Relaxed structures from a DFT study of C on Ga's site at the As core of the 90° Shockley partial in GaAs (F-43m)

They can include metastable forms and reference structures, such as a clean host or a free molecule. Learned potentials proposed many of the starting structures, and made any amorphous part.

The host after the guest has left (288 As and 288 Ga atoms), relaxed in r2SCAN:
576
Lattice="19.6274 -19.6999 0.0151 21.968 19.6999 -0.0305 0 0 16.0337" pbc="T T T"
As 20.418 -16.831 0.036
Ga 22.706 -15.992 0.033
As 15.657 -13.554 0.014
As 22.61 -13.538 0.027
Ga 17.977 -12.725 0.021
Ga 24.891 -12.674 0.02
As 10.972 -10.265 0.009
As 17.961 -10.262 0.022
As 24.87 -10.235 0.022
Ga 20.28 -9.44 0.023
Ga 27.174 -9.434 0.01
As 20.325 -6.981 0.029
As 27.194 -6.995 0.028
Ga 15.704 -6.154 0.02
Ga 22.643 -6.152 0.03
Ga 29.498 -6.22 0.037
Ga 8.604 -6.127 0.016
As 8.517 -3.662 0.025
As 15.832 -3.693 0.021
As 22.765 -3.696 0.041
Ga 31.833 -3.06 0.046
Ga 3.825 -2.872 0.021
Ga 18.195 -2.878 0.034
Ga 25.085 -2.861 0.036
As 18.527 -0.431 0.035
As 25.378 -0.415 0.041
Ga 20.857 0.42 0.034
Ga 27.731 0.37 -0.005
As 28.104 2.83 0.004
As 7.621 2.894 -0.001
As 21.138 2.869 0.02
As 14.352 3 0.012
Ga 16.643 3.75 0.014
Ga 23.474 3.703 0.014
Ga 37.719 3.682 -0.007
As 16.711 6.182 0.002
As 23.583 6.16 0.007
Ga 12.137 6.994 -0.005
Ga 19.007 6.993 0.008
Ga 25.913 6.977 -0.002
As 12.131 9.422 0.003
As 19.028 9.439 -0.004
As 25.95 9.439 -0.008
Ga 21.328 10.263 -0.004
As 21.292 12.715 -0.013
As 28.255 12.723 -0.02
Ga 23.594 13.539 -0.011
As 23.492 15.994 -0.013
As 29.538 -3.787 0.052
As 3.481 -0.417 0.093
Ga 1.128 0.416 0.067
Ga 7.902 0.425 0.082
As 32.305 -0.669 0.309
Ga 13.9 0.616 0.276
Ga 11.632 0.618 1.345
As 34.553 -0.644 1.581
As 12.244 -3.576 1.876
Ga 35.107 -3.029 1.929
As 10.963 2.935 1.919
As 16.923 -16.886 2.018
Ga 19.228 -16.017 2.035
As 19.136 -13.56 2.025
As 26.039 -13.496 2.008
Ga 14.438 -12.782 2.018
Ga 21.444 -12.724 2.027
As 14.455 -10.289 2.017
As 21.428 -10.267 2.026
As 28.303 -10.247 2.011
Ga 16.787 -9.455 2.028
Ga 30.61 -9.489 2.023
Ga 9.814 -9.403 2.019
Ga 23.732 -9.427 2.03
As 30.604 -7.066 2.032
As 16.84 -6.982 2.038
As 23.774 -6.976 2.034
As 9.832 -6.906 2.016
Ga 32.912 -6.355 2.019
Ga 19.177 -6.164 2.037
Ga 26.081 -6.153 2.031
Ga 12.181 -6.067 1.956
As 32.897 -3.952 2.019
As 5.037 -3.68 2.028
As 26.184 -3.701 2.041
Ga 21.65 -2.865 2.048
Ga 28.493 -2.89 2.049
Ga 14.684 -2.825 2.006
Ga 30.991 0.396 2.022
As 31.605 2.799 1.985
As 4.237 2.875 2.015
As 17.719 2.871 2.022
As 24.601 2.877 2.026
Ga 34.046 3.559 1.96
Ga 20.03 3.699 2.031
Ga 26.961 3.69 2.01
Ga 6.485 3.768 1.979
Ga 13.211 3.823 1.992
As 34.065 6.063 1.97
As 13.268 6.239 2.016
As 20.132 6.154 2.015
As 27.067 6.156 2.005
Ga 8.697 7.024 1.969
Ga 15.579 6.983 2.002
Ga 22.446 6.98 2.017
Ga 29.412 6.963 1.975
As 15.585 9.414 1.984
As 22.479 9.439 2.003
As 29.454 9.445 1.983
Ga 17.874 10.247 1.995
Ga 24.795 10.261 2.002
As 17.833 12.693 1.975
As 24.77 12.723 1.995
Ga 20.118 13.532 1.98
Ga 27.087 13.555 1.994
As 20.004 15.979 1.966
Ga 22.282 16.814 1.975
As 21.917 19.261 1.99
As 19.309 -3.702 2.051
Ga 7.353 -2.809 2.069
As 15.192 -0.405 2.09
As 21.939 -0.413 2.058
As 28.707 -0.434 2.062
Ga 39.149 0.338 2.073
Ga 4.652 0.43 2.079
Ga 17.499 0.42 2.062
Ga 24.282 0.431 2.051
As 7.04 -0.351 2.216
As 11.759 -0.366 3.683
Ga 11.178 -2.767 3.931
Ga 34.358 0.327 3.932
Ga 9.854 3.813 3.95
As 20.428 -16.838 4.019
Ga 22.712 -15.988 4.025
As 15.594 -13.663 4.017
As 22.612 -13.537 4.025
Ga 17.929 -12.785 4.025
Ga 24.903 -12.699 4.023
As 10.974 -10.271 4.02
As 17.942 -10.308 4.025
As 24.878 -10.249 4.028
Ga 20.265 -9.465 4.03
Ga 13.297 -9.408 4.01
Ga 27.176 -9.427 4.018
As 20.324 -7 4.034
As 27.201 -6.983 4.031
As 13.326 -6.913 3.995
Ga 22.642 -6.155 4.037
Ga 29.508 -6.201 4.031
Ga 15.682 -6.125 4.038
Ga 8.676 -6.021 4.027
As 29.571 -3.752 4.042
As 22.775 -3.698 4.047
As 36.277 -3.742 3.969
As 8.702 -3.508 4.037
Ga 31.866 -2.975 3.988
Ga 3.791 -2.887 4.016
Ga 25.097 -2.862 4.049
As 32.03 -0.506 3.964
As 37.918 -0.465 4.013
As 3.448 -0.431 4.021
Ga 1.105 0.403 3.996
As 35.18 2.693 3.968
As 14.29 2.882 3.981
As 21.151 2.87 4.042
As 28.091 2.873 4.038
As 7.571 2.994 4.004
Ga 37.637 3.531 3.983
Ga 16.591 3.69 4.018
Ga 23.488 3.7 4.045
Ga 30.471 3.681 3.994
As 16.686 6.141 4.01
As 30.558 6.146 3.996
As 9.842 6.239 3.963
As 23.596 6.162 4.026
Ga 32.914 6.93 3.988
Ga 12.136 7.022 4.017
Ga 18.987 6.968 4.015
Ga 25.929 6.981 4.023
As 12.133 9.443 4.016
As 19.013 9.421 4
As 25.971 9.453 4.009
Ga 14.455 10.17 4.002
Ga 21.315 10.252 4.002
Ga 28.301 10.292 3.997
As 14.449 12.584 3.988
As 21.276 12.707 3.988
As 28.311 12.778 3.994
Ga 16.694 13.51 3.98
Ga 23.578 13.528 3.992
As 23.463 15.981 3.98
Ga 18.907 16.882 3.976
As 15.783 -3.653 4.054
Ga 18.168 -2.859 4.052
As 18.512 -0.412 4.114
As 25.376 -0.41 4.069
Ga 14.063 0.417 4.08
Ga 20.87 0.419 4.094
Ga 27.693 0.438 4.089
Ga 8.06 0.611 4.277
Ga 10.324 0.613 5.369
As 32.919 -3.952 5.948
Ga 39.259 0.345 5.879
Ga 31.066 0.408 5.937
As 10.943 2.934 5.932
As 16.945 -16.885 6.004
Ga 19.242 -16.013 6.01
As 19.145 -13.556 6.024
As 26.036 -13.497 6.039
Ga 14.446 -12.776 6.014
Ga 21.452 -12.721 6.027
As 14.461 -10.285 6.007
As 21.434 -10.264 6.033
As 28.305 -10.251 6.017
Ga 16.794 -9.456 6.024
Ga 30.606 -9.474 6.03
Ga 9.816 -9.401 6.023
Ga 23.737 -9.422 6.028
As 16.851 -6.986 6.026
As 23.781 -6.97 6.039
As 30.604 -7.048 6.033
As 9.832 -6.907 6.029
Ga 32.918 -6.356 5.989
Ga 19.188 -6.164 6.036
Ga 12.178 -6.066 6.016
Ga 26.09 -6.147 6.038
As 5.009 -3.7 6.014
As 19.326 -3.703 6.043
As 12.233 -3.572 6.018
Ga 35.145 -3.055 6.017
Ga 7.32 -2.83 6.019
Ga 4.481 0.432 6.044
As 31.632 2.815 5.99
As 4.223 2.885 6.017
As 17.695 2.866 6.033
Ga 34.071 3.566 5.988
Ga 13.234 3.731 5.992
Ga 20.016 3.691 6.037
Ga 6.488 3.767 6.031
As 20.124 6.15 6.023
As 34.074 6.07 6.001
As 13.257 6.173 6.008
As 27.078 6.151 6.042
Ga 8.699 7.015 5.981
Ga 15.564 6.956 6.016
Ga 22.438 6.978 6.024
Ga 29.42 6.968 6.022
As 15.587 9.389 6.011
As 22.472 9.437 6.01
As 29.455 9.449 6.009
Ga 17.873 10.239 6.003
Ga 24.788 10.256 6.009
As 17.841 12.686 5.987
As 24.758 12.717 5.997
Ga 20.128 13.526 5.996
Ga 27.074 13.541 5.992
As 20.026 15.971 5.978
Ga 22.303 16.814 5.991
As 22.007 19.269 5.989
As 26.2 -3.693 6.052
Ga 21.67 -2.865 6.056
Ga 28.514 -2.894 6.052
Ga 14.646 -2.795 6.079
As 6.781 -0.41 6.108
As 22.018 -0.418 6.088
As 28.788 -0.438 6.101
Ga 17.334 0.423 6.108
Ga 24.37 0.427 6.119
As 24.627 2.878 6.065
Ga 26.988 3.683 6.075
As 14.934 -0.342 6.221
As 34.679 -0.649 6.269
As 32.493 -0.672 7.547
As 10.189 -0.395 7.689
Ga 31.904 -3.048 7.935
Ga 10.832 -2.794 7.931
Ga 9.866 3.786 7.948
As 20.418 -16.829 8.025
Ga 22.707 -15.99 8.035
As 15.674 -13.541 8.018
As 22.613 -13.534 8.033
Ga 17.991 -12.716 8.027
Ga 24.895 -12.669 8.031
As 10.98 -10.252 8.03
As 17.97 -10.253 8.033
As 24.878 -10.227 8.034
Ga 13.314 -9.428 8.013
Ga 20.289 -9.432 8.036
Ga 27.182 -9.421 8.023
As 20.336 -6.972 8.044
As 27.212 -6.977 8.037
As 13.36 -6.949 7.998
Ga 29.519 -6.186 8.038
Ga 8.603 -6.126 8.034
Ga 15.709 -6.148 8.032
Ga 22.657 -6.143 8.047
As 36.271 -3.8 8.033
As 8.514 -3.661 8.041
As 15.837 -3.688 8.036
Ga 3.825 -2.872 8.033
As 38.28 -0.437 7.976
Ga 1.136 0.419 8.037
Ga 35.987 0.412 8.036
As 35.433 2.836 7.96
As 7.618 2.895 8.015
As 21.143 2.871 8.046
As 14.35 3 8.03
Ga 30.579 3.638 8.04
Ga 37.749 3.697 7.966
Ga 16.641 3.752 8.033
As 30.593 6.12 8.03
As 9.835 6.217 7.98
As 16.709 6.185 8.028
As 23.583 6.161 8.035
Ga 12.134 6.998 8.007
Ga 19.005 6.996 8.023
Ga 25.915 6.973 8.042
Ga 32.932 6.957 8.006
As 12.132 9.427 8.009
As 19.026 9.442 8.012
As 25.95 9.437 8.02
Ga 14.443 10.191 8.011
Ga 21.326 10.265 8.014
Ga 28.275 10.259 8.016
As 14.432 12.617 7.997
As 21.292 12.717 8.002
As 28.252 12.727 8.006
Ga 16.711 13.462 8.01
Ga 23.593 13.541 8.004
As 23.492 15.996 7.997
Ga 18.884 16.799 7.986
As 22.791 -3.684 8.062
As 29.581 -3.736 8.059
Ga 18.202 -2.873 8.05
Ga 25.121 -2.853 8.068
As 3.486 -0.416 8.093
As 18.542 -0.427 8.055
As 25.519 -0.412 8.15
Ga 7.895 0.427 8.098
Ga 20.879 0.421 8.066
As 28.179 2.863 8.101
Ga 23.478 3.703 8.06
Ga 27.922 0.416 8.198
Ga 13.893 0.617 8.287
Ga 11.624 0.62 9.365
Ga 32.681 0.386 9.758
As 12.242 -3.577 9.891
As 31.94 2.778 9.95
As 10.958 2.938 9.937
As 16.965 -16.819 10.021
Ga 19.268 -15.989 10.032
As 19.161 -13.533 10.035
As 26.04 -13.491 10.021
Ga 14.51 -12.707 10.03
Ga 21.464 -12.711 10.037
As 21.439 -10.256 10.04
As 14.488 -10.235 10.028
As 28.312 -10.238 10.023
Ga 30.621 -9.47 10.026
Ga 9.817 -9.398 10.04
Ga 16.817 -9.419 10.041
Ga 23.741 -9.426 10.044
As 30.623 -7.042 10.035
As 9.833 -6.902 10.034
Ga 32.928 -6.282 10.011
Ga 26.088 -6.172 10.049
Ga 12.182 -6.067 9.971
As 32.915 -3.858 9.986
As 5.035 -3.671 10.046
Ga 35.135 -2.922 10.014
Ga 14.681 -2.825 10.018
As 34.966 -0.449 10.041
Ga 39.316 0.431 10.003
As 4.229 2.88 10.027
As 17.712 2.871 10.039
Ga 20.02 3.703 10.046
Ga 34.256 3.682 9.981
Ga 6.481 3.771 9.993
Ga 13.206 3.827 10.008
As 27.081 6.145 10.046
As 34.158 6.15 9.997
As 13.265 6.243 10.031
As 20.126 6.157 10.03
Ga 29.43 6.949 10.035
Ga 8.7 7.031 9.981
Ga 15.575 6.987 10.031
Ga 22.437 6.988 10.035
As 15.584 9.42 10.025
As 22.476 9.445 10.02
As 29.461 9.436 10.018
Ga 17.88 10.233 10.022
Ga 24.79 10.272 10.021
As 17.852 12.675 10.016
As 24.769 12.733 10.012
Ga 20.133 13.527 10.007
Ga 27.086 13.565 10.014
As 20.029 15.98 10
Ga 22.307 16.814 9.999
As 22.01 19.274 10.009
As 16.857 -6.954 10.051
As 23.779 -6.977 10.05
Ga 19.194 -6.146 10.052
As 19.325 -3.687 10.066
As 26.182 -3.723 10.069
Ga 28.497 -2.973 10.113
Ga 21.669 -2.853 10.068
Ga 7.353 -2.804 10.086
As 15.182 -0.405 10.101
As 21.979 -0.405 10.087
Ga 4.647 0.436 10.09
Ga 17.487 0.421 10.068
Ga 24.342 0.428 10.115
As 24.626 2.878 10.065
Ga 26.998 3.674 10.095
As 7.035 -0.347 10.233
As 29.013 -0.582 10.336
As 31.328 -0.625 11.492
As 11.759 -0.367 11.699
Ga 31.704 -3.035 11.912
Ga 11.179 -2.767 11.948
As 20.425 -16.821 12.045
Ga 22.714 -15.986 12.047
As 15.692 -13.525 12.037
As 22.611 -13.536 12.044
Ga 18.006 -12.706 12.044
Ga 24.9 -12.709 12.042
As 10.982 -10.264 12.036
As 24.867 -10.265 12.046
As 17.98 -10.248 12.043
Ga 27.164 -9.462 12.037
Ga 13.307 -9.397 12.027
Ga 20.297 -9.431 12.047
As 13.329 -6.905 12.011
Ga 8.677 -6.016 12.044
As 36.257 -3.752 12.012
Ga 3.8 -2.879 12.04
As 3.465 -0.422 12.05
As 38.264 -0.417 12.033
Ga 1.137 0.429 12.037
Ga 35.954 0.439 12.026
As 14.284 2.882 11.997
As 35.464 2.872 11.997
As 7.564 3 12.021
Ga 30.633 3.509 11.99
Ga 16.584 3.688 12.036
Ga 37.772 3.719 12.008
Ga 9.85 3.819 11.967
As 30.619 6.037 12
As 16.683 6.138 12.031
As 9.841 6.247 11.98
As 23.588 6.171 12.036
Ga 32.942 6.94 12.001
Ga 12.137 7.032 12.032
Ga 18.986 6.961 12.034
Ga 25.919 6.997 12.033
As 19.019 9.41 12.023
As 12.131 9.457 12.029
As 25.969 9.465 12.021
Ga 14.441 10.224 12.025
Ga 21.316 10.252 12.022
Ga 28.301 10.301 12.013
As 14.424 12.656 12.015
As 21.285 12.707 12.012
As 28.311 12.787 12.011
Ga 16.701 13.501 12.007
Ga 23.584 13.533 12.013
As 23.474 15.989 12.008
Ga 18.882 16.819 12.005
As 20.342 -6.974 12.051
As 27.172 -7.032 12.052
Ga 29.481 -6.307 12.06
Ga 15.686 -6.118 12.053
Ga 22.659 -6.141 12.056
As 29.481 -3.901 12.103
As 22.791 -3.688 12.066
As 15.781 -3.649 12.068
As 8.702 -3.503 12.054
Ga 18.165 -2.858 12.063
Ga 25.115 -2.856 12.085
As 18.492 -0.411 12.118
As 25.467 -0.416 12.115
Ga 14.06 0.416 12.096
Ga 20.841 0.424 12.088
As 28.191 2.799 12.067
As 21.14 2.873 12.05
Ga 23.474 3.711 12.055
Ga 27.851 0.341 12.276
Ga 8.057 0.616 12.298
Ga 10.319 0.614 13.38
As 34.62 -0.46 13.806
As 10.94 2.936 13.947
Ga 14.483 -12.732 14.036
As 14.475 -10.254 14.029
As 28.31 -10.251 14.04
Ga 9.815 -9.403 14.035
Ga 16.808 -9.437 14.045
Ga 23.74 -9.423 14.049
As 16.854 -6.973 14.045
As 9.832 -6.909 14.045
Ga 32.886 -6.223 14.008
Ga 12.178 -6.068 14.035
As 32.83 -3.78 13.97
As 5.013 -3.694 14.036
As 12.233 -3.574 14.035
Ga 35.068 -2.889 13.961
Ga 7.322 -2.825 14.04
Ga 32.044 0.288 13.959
Ga 39.336 0.427 14.046
As 31.833 2.766 14.026
As 4.219 2.887 14.043
As 17.69 2.861 14.047
As 24.621 2.877 14.047
Ga 34.203 3.632 13.999
Ga 13.232 3.733 14.008
Ga 20.009 3.689 14.049
Ga 26.994 3.69 14.033
As 20.122 6.146 14.04
As 34.122 6.114 14.006
As 13.254 6.178 14.023
As 27.076 6.155 14.026
Ga 29.43 6.938 13.988
Ga 8.701 7.016 14.002
Ga 15.558 6.966 14.03
Ga 22.433 6.98 14.036
As 15.58 9.405 14.02
As 22.473 9.437 14.026
As 29.461 9.429 14.003
Ga 17.875 10.229 14.019
Ga 24.786 10.263 14.022
As 17.849 12.673 14.002
As 24.761 12.722 14.016
Ga 20.131 13.526 14.015
Ga 27.076 13.548 14.009
As 20.031 15.98 14.006
Ga 22.31 16.818 14.017
As 22.04 19.281 14.033
As 16.969 -16.822 14.054
Ga 19.27 -15.99 14.058
As 19.162 -13.534 14.053
As 26.035 -13.496 14.06
Ga 21.465 -12.712 14.054
As 21.438 -10.256 14.054
Ga 30.617 -9.477 14.058
As 30.612 -7.056 14.069
As 23.779 -6.972 14.06
Ga 19.19 -6.158 14.053
Ga 26.089 -6.156 14.06
As 19.319 -3.7 14.056
As 26.202 -3.707 14.082
Ga 21.659 -2.866 14.064
Ga 28.504 -2.858 14.093
Ga 14.644 -2.797 14.096
As 6.779 -0.405 14.13
As 21.968 -0.417 14.071
Ga 4.482 0.434 14.08
Ga 17.325 0.419 14.121
Ga 24.296 0.429 14.073
Ga 6.486 3.767 14.052
As 29.098 -0.486 14.216
As 14.928 -0.344 14.237
As 10.196 -0.394 15.701
Ga 35.794 0.385 15.796
As 36.227 -3.781 15.947
Ga 10.835 -2.792 15.949
Ga 13.307 -9.437 16.038
As 13.355 -6.956 16.02
As 38.144 -0.434 15.989
As 35.393 2.825 16.007
Ga 30.497 3.606 15.99
Ga 9.868 3.786 15.966
As 30.573 6.097 15.996
As 9.836 6.216 16.001
Ga 32.913 6.94 16.003
Ga 14.433 10.214 16.012
Ga 28.277 10.254 16.01
As 14.406 12.649 15.992
Ga 16.689 13.48 15.989
Ga 18.844 16.811 15.988
